Relaxed structures: Pnma GdAlO3(001) on Ia-3 Gd2O3(110)

2 cells of GdAlO3(001) on 1 of Gd2O3(110), with [110] along [1-1-1]; the film is strained by +2.4% and +1.5% in the plane and −1.2% along its normal. The learned potential PET-MAD placed the film on the substrate, for up to three pairs of terminations. DFT then relaxed up to 6 Å on each side of the interface, with the rest of the substrate held and the rest of the film rigid, and the same atoms of each slab alone.

The interface (28 Al, 68 Gd and 144 O atoms), relaxed in r2SCAN+rVV10:
240
Lattice="9.281 0 0 -3.0936 8.7502 0 0 0 50.4" pbc="T T F"
O 0.876 4.303 7.044
O 3.855 2.333 7.11
Gd 4.344 0.209 7.244
O 6.716 5.975 7.275
O 2.48 7.079 7.324
Gd 1.564 2.264 7.418
Gd 4.66 6.597 7.433
O 2.286 0.023 7.645
O -0.645 2.017 7.616
Gd -1.237 4.229 7.58
Gd 1.751 5.41 8.738
O 5.322 0.85 9.026
O 4.087 5.288 9.015
Gd -1.749 7.345 9.028
O 5.312 7.934 8.951
Gd 4.469 3.035 9.119
O 6.683 3.417 9.249
O 2.132 3.162 9.319
O -0.466 5.474 9.263
Gd 7.563 1.28 9.35
O 2.097 6.539 10.742
O -0.739 8.64 10.662
Gd 4.433 6.73 10.788
O -0.471 2.337 10.92
Gd 4.632 0 11.013
Gd -1.538 4.38 11.002
O 6.663 6.421 11.062
Gd 1.75 2.035 11.227
O 4.095 2.215 11.236
O 6.93 0.077 11.319
Gd -1.353 7.519 12.601
O 6.676 3.268 12.673
O 4.104 5.64 12.686
Gd 7.928 1.368 12.839
O -0.489 5.319 12.767
Gd 1.741 5.743 12.839
O 2.084 3.5 12.911
O 0.856 0.821 13.005
O 0.856 7.937 12.992
Gd 4.447 3.418 13.077
O 3.95 8.743 14.414
Gd 7.54 4.512 14.496
O -2.355 6.801 14.508
O 3.833 1.873 14.639
Gd 1.547 2.188 14.733
Gd 4.641 6.563 14.733
O -0.739 2.502 14.828
O 2.355 6.324 14.958
Gd 1.741 8.613 14.971
O 5.331 4.383 15.053
Gd 7.928 0.957 16.39
O 2.238 3.554 16.462
O -0.856 5.189 16.475
O 1.01 0.875 16.556
Gd 4.447 3.007 16.628
Gd -1.741 7.382 16.628
O 0.489 7.807 16.7
O 5.699 1.107 16.794
O 5.177 7.485 16.781
Gd 1.353 5.606 16.866
O 5.448 4.3 18.203
O 8.271 2.14 18.297
Gd 1.353 2.325 18.285
O 2.605 6.7 18.428
Gd 4.641 0 18.522
Gd -1.547 4.375 18.522
O 3.582 2.05 18.617
O -2.083 6.61 18.747
O 0.739 4.45 18.842
Gd 4.835 6.426 18.76
Gd 4.841 3.149 20.169
O 0.48 7.636 20.238
O 5.698 0.95 20.338
O 1.002 1.266 20.264
Gd 7.922 1.376 20.401
Gd 1.744 5.745 20.419
O 5.183 7.881 20.494
O 7.052 3.575 20.593
O 3.963 5.204 20.591
Gd -1.744 7.8 20.649
O 3.795 2.433 22.045
O 0.864 4.386 22.023
Gd 4.441 0.138 22.076
O 6.933 6.26 22.249
Gd 1.54 2.192 22.323
Gd 4.627 6.572 22.333
O 2.355 6.873 22.382
O 8.524 1.942 22.526
O 2.228 0.014 22.636
Gd -1.343 4.243 22.612
O 5.377 0.847 23.956
Gd 1.789 5.343 23.972
Gd 4.484 3.012 24.118
O 4.112 5.286 24.126
Gd -1.746 7.368 24.173
O 5.265 7.873 24.167
Gd 7.482 1.198 24.317
O 1.999 3.09 24.375
O 6.728 3.471 24.359
O -0.435 5.435 24.469
O 1.993 6.732 25.838
O 4.023 2.112 26.049
O -0.632 2.185 26.037
O 6.718 6.334 26.008
Gd 4.439 6.644 26.005
O -1.116 8.737 25.964
Gd -1.401 4.481 26.299
Gd 1.726 2.302 26.455
O 6.838 0.079 26.711
Gd 1.316 8.73 26.703
O 3.155 4.607 26.752
Al 7.475 1.626 27.221
Al 1.584 5.642 27.237
Al -1.676 7.542 27.232
O 6.176 2.818 27.34
Al 4.404 3.37 27.351
O -0.142 6.576 27.431
O 0.745 4.093 27.837
O 3.23 2.438 28.337
O 6.2 7.044 28.263
O 1.848 0.061 28.591
O 8.255 1.914 28.742
O 4.877 4.497 28.732
O 2.237 6.394 28.706
O 4.514 0.077 29.086
O 7.56 4.585 29.232
Al 2.885 1.253 29.637
Al -0.216 3.472 29.591
Gd 2.753 4.304 29.642
Al 5.969 5.736 29.573
Gd 9.085 0.033 29.685
Gd -0.046 6.924 29.729
Gd 6.172 2.741 29.804
Al 2.841 7.766 29.806
O 1.32 2.405 30.076
O 4.472 6.953 30.115
O 6.591 0.562 30.723
O 0.507 4.902 30.708
O 4.05 2.367 30.793
O -2.129 6.779 30.774
O 2.54 0.175 31.158
O 8.139 2.786 31.195
O 5.62 4.601 31.218
O 1.921 7.142 31.23
O 9.165 0.323 31.843
O 2.977 4.698 31.843
Gd 4.612 0.447 32.191
Gd -1.575 4.822 32.191
Al 7.548 1.305 32.267
Gd 1.204 2.163 32.345
Al 4.455 3.493 32.268
Al 1.361 5.68 32.267
Gd 4.298 6.538 32.345
Al -1.733 7.868 32.268
O 5.931 2.288 32.692
O -0.256 6.663 32.692
O 3.264 2.381 33.335
O 6.358 6.756 33.335
O 0.78 4.209 33.364
O 3.873 8.584 33.364
O 8.516 2.022 33.748
O 2.328 6.397 33.748
O 1.717 0.193 33.779
O 4.811 4.568 33.779
O 4.384 0.099 34.421
O 7.477 4.474 34.421
Al 2.908 1.306 34.846
Al -0.186 3.493 34.846
Gd 2.75 4.352 34.767
Al 6.001 5.681 34.846
Al 2.908 7.868 34.846
Gd 5.844 8.727 34.767
Gd 6.158 2.636 34.922
Gd -0.029 7.012 34.922
O 1.43 2.512 35.269
O 4.524 6.887 35.269
O 6.581 0.589 35.941
O 4.1 2.42 35.911
O 0.394 4.964 35.941
O -2.088 6.795 35.911
O 8.128 2.776 36.325
O 1.941 7.151 36.325
O 2.553 0.233 36.356
O 5.646 4.608 36.356
O 9.165 0.323 36.997
O 2.977 4.698 36.997
Gd 4.612 0.447 37.345
Gd -1.575 4.822 37.345
Al 7.548 1.305 37.421
Al 4.455 3.493 37.422
Al 1.361 5.68 37.421
Al -1.733 7.868 37.422
Gd 1.204 2.163 37.499
Gd 4.298 6.538 37.499
O 5.931 2.288 37.846
O -0.256 6.663 37.846
O 3.286 2.42 38.499
O 0.762 4.174 38.462
O 6.38 6.795 38.499
O 3.855 8.549 38.462
O 1.706 0.258 38.875
O 4.8 4.633 38.875
O 8.457 2.008 38.969
O 2.27 6.383 38.969
O 4.435 0.091 39.512
O 7.529 4.467 39.512
Al 2.926 1.305 39.968
Gd 6.128 2.598 40.046
Al -0.186 3.509 39.96
Gd 2.761 4.358 39.979
Al 6.019 5.68 39.968
Gd -0.06 6.973 40.046
Al 2.908 7.884 39.96
Gd 5.855 8.733 39.979
O 1.399 2.494 40.449
O 4.493 6.87 40.449
O 6.679 0.587 40.958
O 0.492 4.962 40.958
O 3.992 2.381 41.133
O -2.195 6.756 41.133
O 2.633 0.057 41.231
O 5.727 4.432 41.231
O 8.161 2.744 41.736
O 1.973 7.119 41.736
O -0.062 0.289 42.345
O 3.031 4.665 42.345
Al 7.285 1.269 42.529
Al 4.716 3.804 42.546
Al 1.097 5.644 42.529
Al -1.471 8.179 42.546
Gd 4.445 0.504 42.672
Gd 1.115 2.422 42.661
Gd 7.539 4.879 42.672
Gd 4.208 6.797 42.661
O 5.783 2.368 42.971
O -0.404 6.744 42.971
O 0.444 4.301 43.519
O 3.537 8.676 43.519
O 2.375 0.816 43.566
O 5.468 5.191 43.566

The strained slab of Pnma GdAlO3(001) alone (28 Al, 28 Gd and 84 O atoms), relaxed in r2SCAN+rVV10:
140
Lattice="9.281 0 0 -3.0936 8.7502 0 0 0 30.72" pbc="T T F"
O 3.656 1.9 6.566
O 6.522 5.816 6.605
O -1.351 8.588 6.587
O -0.757 2.189 6.702
O 2.177 6.933 6.665
O 3.076 4.536 7.272
Gd 0.877 8.592 7.316
Gd 1.496 1.918 7.406
Al -1.856 7.142 7.374
Gd -1.482 4.235 7.563
Gd 4.364 6.399 7.553
Al 4.253 3.171 7.67
Al 1.565 5.602 7.705
Al 7.422 1.433 7.826
O 6.026 2.573 7.907
O -0.239 6.437 7.882
O 3.979 8.573 8.442
O 0.73 4.103 8.504
O 6.353 7 8.816
O 3.276 2.509 8.978
O 1.8 0.336 9.149
O 4.906 4.659 9.076
O 2.248 6.355 9.22
O 8.294 2.072 9.274
O 4.399 0.059 9.667
O 7.519 4.558 9.787
Gd 9.007 0.045 10.157
Al -0.173 3.473 10.247
Gd 2.788 4.362 10.173
Al 5.99 5.743 10.181
Al 2.882 7.856 10.195
Al 2.889 1.306 10.251
Gd 6.117 2.69 10.328
Gd -0.07 6.977 10.259
O 4.493 6.91 10.628
O 1.365 2.51 10.694
O 6.601 0.598 11.251
O 0.449 4.961 11.271
O -2.128 6.777 11.323
O 4.067 2.365 11.37
O 2.528 0.19 11.729
O 5.598 4.589 11.704
O 1.948 7.168 11.723
O 8.132 2.808 11.755
O 9.158 0.339 12.385
O 2.971 4.715 12.385
Gd 4.605 0.464 12.733
Gd -1.582 4.839 12.733
Al 7.541 1.321 12.809
Al 4.448 3.509 12.81
Al 1.354 5.696 12.809
Al -1.739 7.884 12.81
Gd 1.198 2.179 12.887
Gd 4.291 6.554 12.887
O 5.925 2.304 13.233
O -0.263 6.679 13.233
O 3.258 2.397 13.877
O 0.773 4.226 13.906
O 6.351 6.772 13.877
O 3.867 8.601 13.906
O 1.711 0.209 14.321
O 8.509 2.039 14.289
O 4.805 4.585 14.321
O 2.322 6.414 14.289
O 4.377 0.116 14.963
O 7.471 4.491 14.963
Gd 2.744 4.369 15.309
Gd 5.837 8.744 15.309
Al 2.901 1.323 15.387
Al -0.192 3.509 15.387
Al 5.995 5.698 15.387
Al 2.902 7.884 15.387
Gd 6.151 2.653 15.464
Gd -0.036 7.028 15.464
O 1.424 2.529 15.811
O 4.518 6.904 15.811
O 6.575 0.606 16.483
O 4.093 2.437 16.453
O 0.387 4.981 16.483
O -2.094 6.812 16.453
O 2.546 0.249 16.898
O 8.121 2.793 16.867
O 5.64 4.625 16.898
O 1.934 7.168 16.867
O 9.158 0.339 17.539
O 2.971 4.715 17.539
Gd 4.605 0.464 17.887
Gd -1.582 4.839 17.887
Al 7.541 1.321 17.963
Gd 1.198 2.179 18.041
Al 4.448 3.509 17.964
Al 1.354 5.696 17.963
Gd 4.291 6.554 18.041
Al -1.739 7.884 17.964
O 5.925 2.304 18.387
O -0.263 6.679 18.387
O 3.279 2.437 19.041
O 0.755 4.19 19.004
O 6.373 6.812 19.041
O 3.849 8.565 19.004
O 1.7 0.275 19.417
O 4.793 4.65 19.417
O 8.451 2.025 19.511
O 2.263 6.4 19.511
O 4.428 0.108 20.053
O 7.522 4.483 20.053
Gd 8.942 0 20.52
Al 2.919 1.322 20.509
Al -0.192 3.525 20.502
Gd 2.755 4.375 20.52
Al 6.013 5.697 20.509
Al 2.902 7.9 20.502
Gd 6.121 2.615 20.587
Gd -0.066 6.99 20.587
O 1.393 2.511 20.99
O 4.486 6.886 20.99
O 6.672 0.603 21.5
O 0.485 4.978 21.5
O 3.986 2.397 21.675
O -2.201 6.772 21.675
O 2.627 0.074 21.773
O 5.72 4.449 21.773
O 8.154 2.761 22.278
O 1.967 7.136 22.278
O -0.069 0.306 22.887
O 3.025 4.681 22.887
Al 7.278 1.286 23.07
Al 4.709 3.821 23.087
Al 1.091 5.661 23.07
Al -1.478 8.196 23.087
Gd 4.439 0.521 23.214
Gd 1.108 2.439 23.203
Gd 7.532 4.896 23.214
Gd 4.202 6.814 23.203
O 5.777 2.385 23.513
O -0.41 6.76 23.513
O 2.368 0.833 24.108
O 0.437 4.317 24.061
O 5.462 5.208 24.108
O 3.531 8.692 24.061

The interface (28 Al, 68 Gd and 144 O atoms), relaxed in r2SCAN+rVV10:
240
Lattice="9.281 0 0 -3.0936 8.7502 0 0 0 50.4" pbc="T T F"
O 5.227 0.868 7.149
Gd 1.771 5.185 7.221
O 5.501 8.121 7.189
O 3.972 5.198 7.267
Gd 4.447 2.975 7.416
O -0.416 5.6 7.379
Gd -1.784 7.336 7.42
O 2.098 3.131 7.493
Gd 7.387 1.198 7.572
O 6.569 3.303 7.555
O -0.764 8.646 8.748
Gd 4.451 6.703 8.768
O 2.084 6.516 8.89
O -0.491 2.303 9.041
Gd -1.507 4.33 9.005
Gd 1.518 8.736 9.069
O 6.686 6.398 9.176
Gd 1.705 2.024 9.349
O 6.862 0.111 9.414
O 4.056 2.179 9.416
O 6.68 3.291 10.812
O 4.108 5.671 10.79
Gd -1.333 7.495 10.771
O -0.475 5.331 10.901
Gd 7.919 1.392 10.978
O 2.074 3.516 11.049
Gd 1.743 5.739 10.987
O 0.865 0.794 11.15
O 0.834 7.917 11.134
Gd 4.456 3.443 11.208
O 3.95 8.743 12.498
Gd 7.54 4.512 12.58
O -2.355 6.801 12.593
O 3.833 1.873 12.723
Gd 1.547 2.188 12.817
Gd 4.641 6.563 12.817
O -0.739 2.502 12.912
O 2.355 6.324 13.042
O 5.331 4.383 13.137
Gd 1.741 8.613 13.055
Gd 7.928 0.957 14.474
O 2.238 3.554 14.546
O 1.01 0.875 14.64
O -0.856 5.189 14.559
Gd 4.447 3.007 14.712
Gd -1.741 7.382 14.712
O 0.489 7.807 14.784
O 5.699 1.107 14.878
Gd 1.353 5.606 14.95
O 5.177 7.485 14.865
O 5.448 4.3 16.287
O 8.271 2.14 16.381
Gd 1.353 2.325 16.369
O 2.605 6.7 16.512
Gd 4.641 0 16.606
Gd -1.547 4.375 16.606
O 3.582 2.05 16.701
Gd 4.835 6.426 16.844
O -2.083 6.61 16.831
O 0.739 4.45 16.926
O 1.01 1.265 18.348
Gd 4.835 3.144 18.263
O 0.489 7.643 18.335
O 5.699 0.943 18.429
Gd 7.928 1.368 18.501
Gd 1.741 5.743 18.501
O 5.177 7.875 18.573
O 7.043 3.562 18.654
O 3.95 5.196 18.667
Gd -1.741 7.794 18.738
O 0.855 4.369 20.064
Gd 4.435 0.145 20.165
O 3.847 2.429 20.188
O 6.933 6.241 20.305
Gd 1.551 2.188 20.366
Gd 4.654 6.55 20.4
O 2.371 6.893 20.484
O 8.541 1.94 20.611
Gd -1.34 4.222 20.597
O -0.883 8.745 20.702
Gd 1.789 5.356 22.059
O 5.317 0.848 22.161
O 4.132 5.243 22.215
O 5.33 7.906 22.189
Gd 4.43 3.005 22.348
O 6.647 3.438 22.343
Gd -1.743 7.361 22.333
O 2.134 3.131 22.393
O -0.475 5.473 22.447
Gd 7.542 1.217 22.561
O -0.662 8.707 23.657
O -0.421 2.419 23.837
O 2.142 6.554 23.886
Gd -1.502 4.34 24.001
Gd 4.418 6.766 23.972
Gd 1.541 8.669 24.109
Gd 1.686 1.918 24.158
O 6.677 6.335 24.441
O 6.973 0.161 24.572
O 3.985 2.28 24.588
O -1.292 4.43 26.247
O 4.814 0.036 26.336
O 1.494 2.541 26.29
O 4.491 6.745 26.25
Gd 6.746 6.386 26.702
Gd 3.794 2.101 26.811
O 2.301 0.127 26.935
Gd 7.001 0.106 26.908
O 5.415 4.396 26.935
Gd 0.773 4.471 27.276
Al 0.813 1.179 27.356
O 8.346 2.024 27.444
Al 6.96 3.369 27.351
Al 3.867 5.503 27.374
Al 0.699 7.763 27.387
O 2.09 6.335 27.488
O 5.772 2.105 28.107
O 3.096 3.98 28.14
O -0.486 6.492 28.096
O 6.178 8.351 28.05
O 7.358 4.236 28.846
O 1.452 1.84 28.872
O 4.577 6.165 28.852
O 1.105 8.602 28.895
O 3.732 8.642 29.321
O 0.65 4.298 29.44
Al 5.349 1.05 29.724
Gd 5.193 4.114 29.689
Al 5.317 7.632 29.71
Gd -1.044 8.498 29.684
Al 2.271 3.233 29.788
Al -0.888 5.467 29.77
Gd -0.692 2.385 29.872
Gd 2.416 6.782 29.873
O 3.873 2.258 30.124
O -2.345 6.636 30.127
O 9.085 0.323 30.805
O 6.484 2.167 30.814
O 2.908 4.692 30.829
O 0.279 6.554 30.82
O 1.34 2.548 31.31
O -1.229 4.36 31.311
O 4.419 6.933 31.291
O 1.89 8.729 31.313
O 2.32 0.091 31.909
O 5.413 4.466 31.909
Gd 7.048 0.215 32.257
Al 0.703 1.073 32.333
Al 6.89 3.261 32.334
Gd 0.86 4.59 32.257
Al 3.796 5.448 32.333
Al 0.703 7.636 32.334
Gd 3.64 1.931 32.411
Gd 6.734 6.306 32.411
O 8.367 2.056 32.757
O 2.18 6.431 32.757
O 5.7 2.149 33.401
O 3.216 3.978 33.43
O -0.487 6.524 33.401
O 6.309 8.353 33.43
O 1.67 1.791 33.813
O 7.247 4.336 33.844
O 4.764 6.165 33.813
O 1.059 8.711 33.844
O 0.632 4.243 34.487
O 3.726 8.618 34.487
Gd 5.186 4.12 34.833
Gd -1.001 8.495 34.833
Al 5.343 1.074 34.911
Al 2.25 3.261 34.911
Al -0.844 5.449 34.911
Al 5.344 7.636 34.911
Gd -0.687 2.405 34.987
Gd 2.406 6.78 34.987
O 3.866 2.28 35.335
O -2.321 6.655 35.335
O 9.017 0.358 36.007
O 6.535 2.189 35.977
O 2.83 4.733 36.007
O 0.348 6.564 35.977
O 4.988 0.001 36.422
O 1.283 2.544 36.391
O -1.199 4.376 36.422
O 4.376 6.919 36.391
O 2.32 0.091 37.063
O 5.413 4.466 37.063
Gd 7.048 0.215 37.41
Gd 0.86 4.59 37.41
Al 0.703 1.073 37.487
Al 6.89 3.261 37.488
Al 3.796 5.448 37.487
Al 0.703 7.636 37.488
Gd 3.64 1.931 37.565
Gd 6.734 6.306 37.565
O 8.367 2.056 37.911
O 2.18 6.431 37.911
O 5.689 2.168 38.498
O 3.179 3.942 38.506
O -0.499 6.544 38.498
O 6.273 8.317 38.506
O 4.159 0 38.99
O 1.638 1.788 38.986
O 7.252 4.375 38.99
O 4.732 6.163 38.986
O 0.624 4.239 39.628
O 3.717 8.614 39.628
Gd 5.186 4.133 39.945
Gd -1.001 8.508 39.945
Al 5.342 1.074 40.043
Al 2.257 3.257 40.04
Al -0.846 5.449 40.043
Al 5.35 7.632 40.04
Gd -0.654 2.428 40.154
Gd 2.439 6.803 40.154
O 3.892 2.294 40.478
O -2.296 6.669 40.478
O 9.138 0.362 40.949
O 6.507 2.224 40.947
O 2.951 4.737 40.949
O 0.319 6.599 40.947
O 1.373 2.526 41.611
O -1.238 4.374 41.612
O 4.467 6.901 41.611
O 1.856 8.749 41.612
O 2.388 0.17 42.375
O 5.482 4.545 42.375
Al 0.602 0.988 42.486
Al 6.847 3.134 42.484
Al 3.695 5.364 42.486
Al 0.66 7.51 42.484
Gd 7.076 0.235 42.658
Gd 3.766 2.115 42.681
Gd 0.889 4.611 42.658
Gd 6.859 6.49 42.681
O 8.403 2.113 42.836
O 2.216 6.488 42.836
O 5.811 1.981 43.461
O 2.954 3.999 43.461
O -0.377 6.356 43.461
O 6.048 8.374 43.461

The strained slab of Pnma GdAlO3(001) alone (28 Al, 28 Gd and 84 O atoms), relaxed in r2SCAN+rVV10:
140
Lattice="9.281 0 0 -3.0936 8.7502 0 0 0 30.24" pbc="T T F"
O 4.854 0.153 6.509
O 1.55 2.489 6.506
O -1.333 4.529 6.509
O 4.644 6.864 6.506
O 5.361 4.374 7.178
O -0.826 8.748 7.178
Gd 6.917 0.011 7.321
Gd 3.624 1.919 7.348
Gd 0.73 4.386 7.321
Gd 6.718 6.294 7.347
Al 0.804 1.155 7.499
Al 6.939 3.38 7.501
Al 3.898 5.53 7.499
Al 0.752 7.755 7.501
O 8.315 1.989 7.597
O 2.128 6.364 7.597
O 5.78 2.134 8.404
O 3.108 4.023 8.405
O -0.407 6.509 8.405
O 6.202 8.399 8.405
O 1.537 1.808 9.024
O 7.31 4.286 9.028
O 4.631 6.183 9.024
O 1.123 8.662 9.027
O 0.626 4.244 9.569
O 3.72 8.619 9.569
Gd 5.165 4.098 9.867
Gd -1.022 8.473 9.867
Al 5.345 1.058 9.973
Gd -0.704 2.354 10.044
Al 2.238 3.253 9.976
Al -0.842 5.433 9.973
Gd 2.39 6.729 10.044
Al 5.332 7.628 9.976
O 3.854 2.241 10.332
O -2.333 6.616 10.332
O 9.067 0.316 11.045
O 6.492 2.143 11.042
O 2.879 4.692 11.045
O 0.305 6.519 11.042
O 1.317 2.534 11.494
O -1.218 4.33 11.504
O 4.411 6.909 11.494
O 1.875 8.706 11.504
O 2.316 0.074 12.121
O 5.409 4.449 12.121
Gd 7.044 0.199 12.468
Al 0.699 1.056 12.544
Al 6.886 3.244 12.545
Gd 0.857 4.574 12.468
Al 3.793 5.431 12.544
Al 0.699 7.619 12.545
Gd 3.636 1.914 12.622
Gd 6.73 6.289 12.622
O 8.363 2.039 12.969
O 2.176 6.415 12.969
O 5.696 2.132 13.612
O 3.212 3.961 13.641
O -0.491 6.508 13.612
O 6.306 8.336 13.641
O 1.667 1.774 14.025
O 4.76 6.149 14.025
O 7.243 4.32 14.056
O 1.056 8.695 14.056
O 0.628 4.226 14.698
O 3.722 8.601 14.698
Gd 5.182 4.104 15.044
Gd -1.005 8.479 15.044
Al 5.34 1.058 15.123
Al 2.247 3.244 15.123
Al -0.848 5.433 15.123
Al 5.34 7.619 15.123
Gd -0.691 2.388 15.199
Gd 2.403 6.763 15.199
O 3.862 2.264 15.546
O -2.325 6.639 15.546
O 9.013 0.341 16.218
O 6.532 2.172 16.189
O 2.826 4.716 16.218
O 0.344 6.547 16.189
O 1.279 2.528 16.602
O -1.202 4.359 16.633
O 4.373 6.903 16.602
O 1.891 8.735 16.633
O 2.316 0.074 17.274
O 5.409 4.449 17.274
Gd 7.044 0.199 17.622
Gd 0.857 4.574 17.622
Al 0.699 1.056 17.698
Al 6.886 3.244 17.699
Al 3.793 5.431 17.698
Al 0.699 7.619 17.699
Gd 3.636 1.914 17.776
Gd 6.73 6.289 17.776
O 8.363 2.039 18.123
O 2.176 6.415 18.123
O 5.685 2.152 18.709
O 3.176 3.925 18.717
O -0.502 6.527 18.709
O 6.269 8.301 18.717
O 1.635 1.771 19.198
O 7.249 4.358 19.202
O 4.728 6.146 19.198
O 1.061 8.733 19.202
O 0.62 4.222 19.84
O 3.714 8.597 19.84
Gd 5.182 4.116 20.157
Gd -1.005 8.491 20.157
Al 5.338 1.058 20.255
Al 2.253 3.24 20.252
Al -0.849 5.433 20.255
Al 5.347 7.615 20.252
Gd -0.658 2.411 20.365
Gd 2.436 6.786 20.365
O 3.888 2.277 20.689
O -2.299 6.652 20.689
O 9.134 0.345 21.161
O 6.503 2.207 21.158
O 2.947 4.72 21.161
O 0.316 6.582 21.158
O 1.37 2.509 21.822
O -1.241 4.357 21.824
O 4.463 6.884 21.822
O 1.852 8.732 21.824
O 2.384 0.153 22.587
O 5.478 4.528 22.587
Al 0.598 0.972 22.697
Al 6.844 3.118 22.695
Al 3.692 5.347 22.697
Al 0.656 7.493 22.695
Gd 7.072 0.219 22.869
Gd 3.762 2.098 22.893
Gd 0.885 4.594 22.869
Gd 6.856 6.473 22.893
O 8.399 2.096 23.048
O 2.212 6.471 23.048
O 5.807 1.964 23.673
O 2.95 3.982 23.673
O -0.38 6.339 23.673
O 6.044 8.357 23.673
